Relaxed point defects in CaTa2O4 (Pbcm)

Each is one defect in a periodic cell, named by the atoms that it adds and removes. Nearby atoms may have rearranged, and its site needn't be the most stable one. Unless it was free, the lattice is the bulk crystal's, which may come from another functional.

O in place of one Ta atom (Ca16O65Ta31, charge -1), loosely relaxed in r2SCAN:
112
Lattice="-11.6335 0 0 -5.8168 10.126 0 0 0 -11.8987" pbc="T T T"
Ca -12.798 3.67 -11.859
Ca -12.803 8.814 -11.864
Ca -6.98 8.781 -11.85
Ca -7.834 4.23 -11.244
O -8.413 2.301 -10.401
O -6.385 5.674 -10.416
O -11.114 7.867 -10.251
O -9.673 0.116 -10.184
O -6.69 0.24 -10.234
O -3.827 0.289 -10.214
O -0.919 0.267 -10.244
O -11.083 2.822 -10.239
O -5.318 2.811 -10.224
O -2.384 2.783 -10.213
O -12.493 5.311 -10.237
O -3.75 5.323 -10.192
O -9.68 5.378 -10.22
O -13.98 7.824 -10.246
O -8.218 7.783 -10.196
O -5.243 7.923 -10.241
Ta -9.605 1.794 -8.926
Ta -12.549 1.941 -8.927
Ta -6.839 1.93 -8.925
Ta -3.855 1.979 -8.926
O -7.193 3.888 -8.925
Ta -13.998 4.473 -8.925
Ta -11.072 4.535 -8.925
Ta -5.289 4.547 -8.926
Ta -15.39 7.018 -8.927
Ta -12.555 6.998 -8.925
Ta -9.687 7.019 -8.926
Ta -6.602 7.001 -8.927
Ta -16.935 9.528 -8.928
Ta -13.987 9.484 -8.926
Ta -8.212 9.535 -8.928
Ta -11.08 9.567 -8.925
O -9.675 0.116 -7.67
O -3.751 5.323 -7.661
O -8.215 7.786 -7.659
O -6.69 0.241 -7.616
O -3.825 0.29 -7.638
O -0.92 0.266 -7.612
O -11.082 2.821 -7.612
O -5.317 2.811 -7.628
O -2.384 2.782 -7.64
O -12.492 5.311 -7.612
O -9.68 5.378 -7.629
O -13.982 7.824 -7.606
O -11.114 7.868 -7.598
O -5.243 7.924 -7.614
O -8.415 2.3 -7.447
O -6.384 5.676 -7.436
Ca -7.834 4.233 -6.611
Ca -12.799 3.663 -5.992
Ca -12.805 8.813 -5.987
Ca -6.979 8.785 -6.005
Ca -10.258 1.362 -5.918
Ca -4.811 1.482 -5.88
Ca -4.719 6.326 -5.905
Ca -10.554 6.458 -5.849
O -12.109 2.26 -4.326
O -9.219 2.305 -4.252
O -6.318 2.281 -4.283
O -3.409 2.272 -4.286
O -13.611 4.802 -4.266
O -10.732 4.791 -4.323
O -7.794 4.804 -4.282
O -4.876 4.804 -4.265
O -15.054 7.342 -4.284
O -12.143 7.34 -4.33
O -9.231 7.344 -4.287
O -6.315 7.338 -4.326
O -16.549 9.874 -4.319
O -13.647 9.88 -4.266
O -10.747 9.867 -4.319
O -7.809 9.865 -4.26
Ta -9.246 0.591 -2.975
Ta -6.357 0.6 -2.977
Ta -3.432 0.58 -2.977
Ta -0.527 0.585 -2.977
Ta -10.685 3.132 -2.975
Ta -7.77 3.127 -2.975
Ta -4.873 3.133 -2.977
Ta -1.978 3.102 -2.976
Ta -12.166 5.648 -2.976
Ta -9.232 5.639 -2.977
Ta -6.343 5.642 -2.978
Ta -3.418 5.646 -2.977
Ta -13.629 8.173 -2.977
Ta -10.697 8.201 -2.977
Ta -7.797 8.17 -2.978
Ta -4.875 8.193 -2.977
O -9.22 2.304 -1.696
O -6.316 2.281 -1.669
O -3.409 2.272 -1.669
O -13.613 4.803 -1.687
O -7.793 4.806 -1.671
O -4.876 4.804 -1.689
O -15.055 7.342 -1.671
O -9.228 7.346 -1.669
O -13.646 9.878 -1.688
O -7.808 9.864 -1.696
O -12.11 2.26 -1.624
O -10.731 4.793 -1.628
O -12.141 7.341 -1.623
O -6.315 7.337 -1.631
O -16.55 9.872 -1.634
O -10.746 9.867 -1.636
Ca -4.809 1.482 -0.074
Ca -10.546 6.462 -0.104
Ca -10.273 1.362 -0.036
Ca -4.718 6.324 -0.049

O in place of one Ta atom (Ca16O65Ta31, charge -3, atomic moments summing to 1.4 μB), loosely relaxed in r2SCAN:
112
Lattice="-11.6335 0 0 -5.8168 10.126 0 0 0 -11.8987" pbc="T T T"
Ca -10.248 1.33 -11.888
Ca -12.723 3.7 -11.856
Ca -12.744 8.849 -11.866
Ca -6.873 8.838 -11.858
Ca -7.831 4.292 -11.155
O -8.308 2.299 -10.445
O -6.308 5.682 -10.43
O -0.82 0.307 -10.256
O -11.047 2.815 -10.281
O -12.4 5.35 -10.271
O -9.61 5.41 -10.273
O -11.029 7.904 -10.273
O -5.163 7.95 -10.272
O -9.574 0.14 -10.191
O -6.601 0.263 -10.249
O -3.753 0.337 -10.222
O -2.311 2.828 -10.213
O -5.242 2.853 -10.229
O -3.667 5.364 -10.197
O -13.893 7.853 -10.242
O -8.11 7.895 -10.219
Ta -9.55 1.88 -8.927
Ta -12.481 1.97 -8.927
Ta -6.778 1.954 -8.927
Ta -3.783 2.022 -8.927
O -7.119 3.905 -8.927
Ta -13.902 4.522 -8.927
Ta -10.941 4.516 -8.927
Ta -5.219 4.6 -8.927
Ta -12.445 7.022 -8.927
Ta -9.53 7.028 -8.927
Ta -15.322 7.054 -8.927
Ta -6.583 7.062 -8.927
Ta -16.833 9.546 -8.926
Ta -13.907 9.517 -8.927
Ta -10.99 9.58 -8.927
Ta -8.127 9.599 -8.926
O -9.573 0.141 -7.662
O -3.666 5.363 -7.657
O -6.6 0.264 -7.605
O -3.753 0.337 -7.631
O -0.819 0.308 -7.596
O -11.047 2.817 -7.572
O -2.311 2.829 -7.64
O -5.242 2.853 -7.625
O -12.4 5.35 -7.583
O -9.61 5.41 -7.582
O -13.892 7.853 -7.611
O -11.029 7.904 -7.581
O -8.109 7.895 -7.635
O -5.163 7.95 -7.581
O -8.308 2.299 -7.41
O -6.308 5.682 -7.423
Ca -7.831 4.291 -6.699
Ca -10.252 1.329 -5.965
Ca -12.723 3.701 -5.998
Ca -12.743 8.849 -5.987
Ca -6.873 8.837 -5.995
Ca -4.888 1.463 -5.919
Ca -4.728 6.282 -5.93
Ca -10.625 6.416 -5.9
O -12.207 2.218 -4.323
O -6.403 2.233 -4.288
O -3.511 2.223 -4.278
O -13.707 4.754 -4.271
O -10.833 4.751 -4.332
O -7.886 4.764 -4.281
O -4.967 4.764 -4.267
O -15.142 7.302 -4.269
O -12.231 7.295 -4.332
O -9.334 7.294 -4.276
O -6.4 7.293 -4.32
O -16.643 9.839 -4.33
O -13.737 9.836 -4.271
O -10.845 9.826 -4.33
O -7.9 9.816 -4.261
O -9.312 2.263 -4.243
Ta -9.339 0.548 -2.978
Ta -3.526 0.533 -2.978
Ta -0.623 0.546 -2.978
Ta -6.447 0.563 -2.978
Ta -10.785 3.091 -2.978
Ta -7.858 3.089 -2.978
Ta -4.971 3.087 -2.978
Ta -2.075 3.057 -2.978
Ta -12.261 5.604 -2.978
Ta -9.324 5.593 -2.978
Ta -6.433 5.598 -2.977
Ta -3.51 5.601 -2.977
Ta -13.716 8.134 -2.978
Ta -7.892 8.123 -2.977
Ta -10.792 8.157 -2.977
Ta -4.969 8.151 -2.977
O -6.403 2.233 -1.668
O -3.511 2.223 -1.677
O -9.311 2.263 -1.715
O -13.706 4.755 -1.684
O -7.886 4.763 -1.675
O -4.967 4.764 -1.687
O -15.142 7.303 -1.685
O -9.333 7.294 -1.679
O -13.736 9.837 -1.685
O -7.9 9.817 -1.694
O -12.207 2.219 -1.633
O -10.833 4.751 -1.624
O -12.23 7.295 -1.624
O -6.4 7.293 -1.634
O -16.642 9.84 -1.625
O -10.844 9.827 -1.626
Ca -10.625 6.416 -0.056
Ca -4.888 1.462 -0.036
Ca -4.728 6.282 -0.025

O in place of one Ta atom (Ca16O65Ta31, charge -5), loosely relaxed in r2SCAN:
112
Lattice="-11.6335 0 0 -5.8168 10.126 0 0 0 -11.8987" pbc="T T T"
Ca -10.198 1.331 -11.856
Ca -12.699 3.703 -11.836
Ca -12.757 8.842 -11.849
Ca -6.835 8.848 -11.84
Ca -7.877 4.31 -11.085
O -8.275 2.27 -10.489
O -6.284 5.658 -10.447
O -6.585 0.257 -10.254
O -0.799 0.318 -10.262
O -11.062 2.804 -10.312
O -12.402 5.37 -10.305
O -9.62 5.423 -10.317
O -11.042 7.926 -10.309
O -5.148 7.954 -10.303
O -9.554 0.123 -10.201
O -3.748 0.348 -10.227
O -2.303 2.838 -10.217
O -5.216 2.851 -10.23
O -3.647 5.369 -10.198
O -13.885 7.852 -10.241
O -8.098 7.941 -10.242
Ta -9.562 1.927 -8.927
Ta -6.778 1.946 -8.927
Ta -12.466 1.977 -8.927
Ta -3.769 2.028 -8.927
O -7.095 3.886 -8.927
Ta -13.874 4.533 -8.927
Ta -10.901 4.498 -8.927
Ta -5.212 4.61 -8.927
Ta -12.417 7.017 -8.927
Ta -9.476 7.022 -8.927
Ta -15.319 7.056 -8.927
Ta -6.624 7.067 -8.926
Ta -16.813 9.54 -8.926
Ta -13.9 9.519 -8.926
Ta -10.978 9.563 -8.927
Ta -8.112 9.608 -8.926
O -9.554 0.123 -7.651
O -3.647 5.369 -7.656
O -6.584 0.257 -7.599
O -3.748 0.348 -7.626
O -0.799 0.318 -7.591
O -2.303 2.838 -7.637
O -5.216 2.852 -7.624
O -13.884 7.852 -7.613
O -8.098 7.94 -7.611
O -5.147 7.954 -7.55
O -11.061 2.805 -7.542
O -12.403 5.371 -7.549
O -9.621 5.423 -7.537
O -11.042 7.926 -7.545
O -8.275 2.271 -7.366
O -6.285 5.657 -7.407
Ca -7.876 4.309 -6.769
Ca -10.201 1.33 -5.998
Ca -12.698 3.704 -6.018
Ca -12.755 8.843 -6.004
Ca -6.834 8.847 -6.013
Ca -4.908 1.448 -5.944
Ca -4.722 6.277 -5.949
Ca -10.651 6.421 -5.925
O -12.223 2.22 -4.314
O -6.414 2.23 -4.281
O -3.528 2.211 -4.28
O -13.716 4.747 -4.271
O -10.848 4.748 -4.329
O -7.895 4.758 -4.276
O -4.975 4.764 -4.262
O -15.154 7.298 -4.271
O -12.25 7.298 -4.323
O -9.349 7.287 -4.275
O -6.409 7.294 -4.315
O -16.652 9.844 -4.328
O -13.75 9.833 -4.272
O -10.856 9.822 -4.327
O -7.904 9.81 -4.263
O -9.325 2.262 -4.237
Ta -9.354 0.549 -2.978
Ta -3.537 0.527 -2.978
Ta -0.634 0.547 -2.978
Ta -6.46 0.555 -2.978
Ta -10.795 3.087 -2.978
Ta -7.87 3.086 -2.978
Ta -4.977 3.083 -2.977
Ta -2.089 3.053 -2.978
Ta -12.274 5.603 -2.978
Ta -9.34 5.592 -2.978
Ta -6.445 5.598 -2.977
Ta -3.521 5.596 -2.977
Ta -13.732 8.131 -2.978
Ta -10.802 8.148 -2.978
Ta -7.905 8.121 -2.977
Ta -4.976 8.149 -2.977
O -6.414 2.229 -1.675
O -3.527 2.212 -1.675
O -9.325 2.262 -1.72
O -13.715 4.747 -1.684
O -7.895 4.758 -1.679
O -4.975 4.764 -1.692
O -15.153 7.299 -1.684
O -9.349 7.287 -1.68
O -13.749 9.834 -1.684
O -7.904 9.81 -1.692
O -12.222 2.22 -1.643
O -10.848 4.748 -1.628
O -12.25 7.299 -1.632
O -6.409 7.295 -1.639
O -16.651 9.845 -1.627
O -10.856 9.823 -1.629
Ca -4.908 1.447 -0.012
Ca -4.722 6.278 -0.006
Ca -10.652 6.42 -0.03

O in place of one Ta atom (Ca16O65Ta31, charge -2, atomic moments summing to 0.7 μB), loosely relaxed in r2SCAN:
112
Lattice="-11.6335 0 0 -5.8168 10.126 0 0 0 -11.8987" pbc="T T T"
Ca -12.797 8.807 -11.853
Ca -12.787 3.669 -11.846
Ca -6.953 8.794 -11.842
Ca -7.85 4.238 -11.217
O -8.407 2.283 -10.416
O -6.38 5.664 -10.433
O -11.09 2.806 -10.253
O -11.104 7.866 -10.264
O -5.25 7.922 -10.255
O -9.675 0.113 -10.186
O -6.686 0.236 -10.237
O -3.835 0.3 -10.217
O -0.914 0.281 -10.246
O -5.326 2.817 -10.225
O -2.39 2.793 -10.216
O -12.495 5.314 -10.243
O -9.687 5.35 -10.229
O -3.753 5.329 -10.191
O -13.979 7.822 -10.244
O -8.206 7.843 -10.222
Ta -9.614 1.801 -8.926
Ta -12.553 1.947 -8.926
Ta -6.845 1.927 -8.926
Ta -3.862 1.989 -8.926
O -7.205 3.881 -8.925
Ta -14 4.482 -8.926
Ta -11.055 4.535 -8.926
Ta -5.306 4.566 -8.926
Ta -15.404 7.023 -8.926
Ta -12.537 6.998 -8.926
Ta -9.621 6.997 -8.926
Ta -6.666 7.017 -8.926
Ta -16.935 9.516 -8.927
Ta -13.989 9.484 -8.926
Ta -11.075 9.552 -8.926
Ta -8.213 9.562 -8.926
O -9.676 0.113 -7.667
O -3.753 5.329 -7.661
O -6.686 0.236 -7.614
O -3.834 0.301 -7.634
O -0.914 0.281 -7.607
O -11.09 2.806 -7.599
O -5.325 2.818 -7.626
O -2.39 2.793 -7.636
O -12.495 5.314 -7.608
O -9.686 5.349 -7.622
O -13.979 7.822 -7.607
O -8.204 7.844 -7.63
O -11.103 7.866 -7.587
O -5.25 7.922 -7.598
O -8.408 2.283 -7.434
O -6.379 5.665 -7.419
Ca -7.85 4.238 -6.635
Ca -12.787 3.667 -6.006
Ca -12.797 8.806 -5.999
Ca -6.951 8.796 -6.011
Ca -10.249 1.361 -5.931
Ca -4.817 1.483 -5.893
Ca -4.726 6.324 -5.917
Ca -10.546 6.457 -5.871
O -12.111 2.259 -4.326
O -9.221 2.303 -4.251
O -6.319 2.279 -4.282
O -3.412 2.268 -4.286
O -13.611 4.798 -4.266
O -10.733 4.791 -4.324
O -7.794 4.801 -4.282
O -4.876 4.802 -4.263
O -15.056 7.338 -4.282
O -12.141 7.337 -4.329
O -9.233 7.341 -4.285
O -6.316 7.337 -4.32
O -16.549 9.874 -4.318
O -13.646 9.875 -4.267
O -10.748 9.866 -4.318
O -7.807 9.863 -4.258
Ta -9.247 0.589 -2.976
Ta -6.357 0.597 -2.977
Ta -3.433 0.578 -2.977
Ta -0.528 0.585 -2.977
Ta -10.686 3.131 -2.976
Ta -7.77 3.125 -2.976
Ta -4.873 3.131 -2.977
Ta -1.979 3.099 -2.977
Ta -12.166 5.646 -2.976
Ta -9.233 5.638 -2.977
Ta -6.343 5.64 -2.977
Ta -3.418 5.643 -2.977
Ta -13.629 8.17 -2.977
Ta -10.697 8.198 -2.977
Ta -7.8 8.169 -2.977
Ta -4.875 8.191 -2.977
O -9.221 2.302 -1.701
O -6.318 2.279 -1.672
O -3.412 2.268 -1.668
O -13.611 4.799 -1.687
O -7.794 4.802 -1.672
O -4.876 4.803 -1.691
O -15.056 7.338 -1.671
O -9.231 7.341 -1.669
O -13.645 9.875 -1.687
O -7.807 9.862 -1.696
O -12.11 2.26 -1.626
O -10.733 4.792 -1.629
O -12.141 7.337 -1.624
O -6.316 7.337 -1.634
O -16.549 9.874 -1.636
O -10.747 9.866 -1.636
Ca -4.816 1.483 -0.06
Ca -10.543 6.459 -0.082
Ca -10.254 1.36 -0.023
Ca -4.726 6.323 -0.036

O in place of one Ta atom (Ca16O65Ta31, charge -4, atomic moments summing to 0.7 μB), loosely relaxed in r2SCAN:
112
Lattice="-11.6335 0 0 -5.8168 10.126 0 0 0 -11.8987" pbc="T T T"
Ca -10.22 1.329 -11.871
Ca -12.743 8.844 -11.859
Ca -12.71 3.699 -11.846
Ca -6.851 8.845 -11.847
Ca -7.844 4.301 -11.131
O -8.299 2.284 -10.466
O -6.297 5.67 -10.438
O -6.595 0.261 -10.252
O -0.812 0.319 -10.258
O -11.052 2.811 -10.297
O -12.403 5.358 -10.285
O -9.612 5.398 -10.273
O -11.033 7.915 -10.296
O -5.159 7.954 -10.291
O -9.569 0.13 -10.192
O -3.758 0.348 -10.224
O -2.309 2.836 -10.215
O -5.235 2.855 -10.229
O -3.661 5.368 -10.196
O -13.887 7.853 -10.242
O -8.111 7.932 -10.237
Ta -9.557 1.893 -8.927
Ta -12.473 1.978 -8.927
Ta -6.78 1.953 -8.927
Ta -3.78 2.03 -8.927
O -7.121 3.896 -8.928
Ta -13.895 4.529 -8.927
Ta -10.927 4.518 -8.927
Ta -5.227 4.612 -8.927
Ta -12.428 7.022 -8.927
Ta -9.491 7.021 -8.927
Ta -15.324 7.057 -8.927
Ta -6.627 7.071 -8.927
Ta -16.83 9.538 -8.927
Ta -13.904 9.516 -8.927
Ta -10.986 9.57 -8.927
Ta -8.124 9.609 -8.926
O -9.569 0.131 -7.661
O -3.661 5.368 -7.658
O -6.594 0.262 -7.602
O -3.758 0.349 -7.629
O -0.811 0.32 -7.594
O -11.051 2.812 -7.557
O -2.308 2.837 -7.638
O -5.235 2.855 -7.625
O -12.403 5.358 -7.57
O -9.612 5.398 -7.581
O -13.886 7.853 -7.612
O -11.033 7.916 -7.557
O -8.11 7.932 -7.616
O -5.159 7.954 -7.563
O -8.299 2.284 -7.389
O -6.297 5.67 -7.415
Ca -7.844 4.301 -6.724
Ca -10.224 1.329 -5.982
Ca -12.71 3.701 -6.008
Ca -12.743 8.844 -5.994
Ca -6.85 8.844 -6.006
Ca -4.895 1.455 -5.932
Ca -4.724 6.283 -5.94
Ca -10.63 6.415 -5.92
O -12.212 2.219 -4.318
O -6.407 2.232 -4.282
O -3.517 2.214 -4.28
O -13.709 4.75 -4.272
O -10.839 4.748 -4.331
O -7.888 4.758 -4.279
O -4.97 4.764 -4.263
O -15.148 7.298 -4.272
O -12.238 7.295 -4.327
O -9.339 7.287 -4.277
O -6.403 7.295 -4.317
O -16.646 9.842 -4.329
O -13.743 9.832 -4.271
O -10.849 9.823 -4.327
O -7.9 9.812 -4.262
O -9.316 2.261 -4.24
Ta -9.346 0.548 -2.978
Ta -3.529 0.528 -2.977
Ta -0.628 0.546 -2.978
Ta -6.454 0.555 -2.978
Ta -10.785 3.087 -2.978
Ta -7.863 3.085 -2.978
Ta -4.968 3.085 -2.977
Ta -2.081 3.054 -2.978
Ta -12.266 5.603 -2.978
Ta -9.331 5.592 -2.978
Ta -6.438 5.6 -2.977
Ta -3.513 5.598 -2.977
Ta -13.725 8.129 -2.978
Ta -10.793 8.149 -2.977
Ta -7.898 8.122 -2.977
Ta -4.969 8.149 -2.977
O -6.407 2.232 -1.674
O -3.516 2.215 -1.675
O -9.316 2.261 -1.716
O -13.708 4.75 -1.684
O -7.888 4.758 -1.676
O -4.97 4.765 -1.691
O -15.147 7.298 -1.683
O -9.339 7.287 -1.678
O -13.743 9.833 -1.683
O -7.899 9.812 -1.693
O -12.212 2.22 -1.639
O -10.839 4.748 -1.625
O -12.238 7.296 -1.628
O -6.403 7.295 -1.637
O -16.646 9.842 -1.626
O -10.849 9.823 -1.628
Ca -4.895 1.454 -0.023
Ca -4.725 6.283 -0.015
Ca -10.63 6.414 -0.035
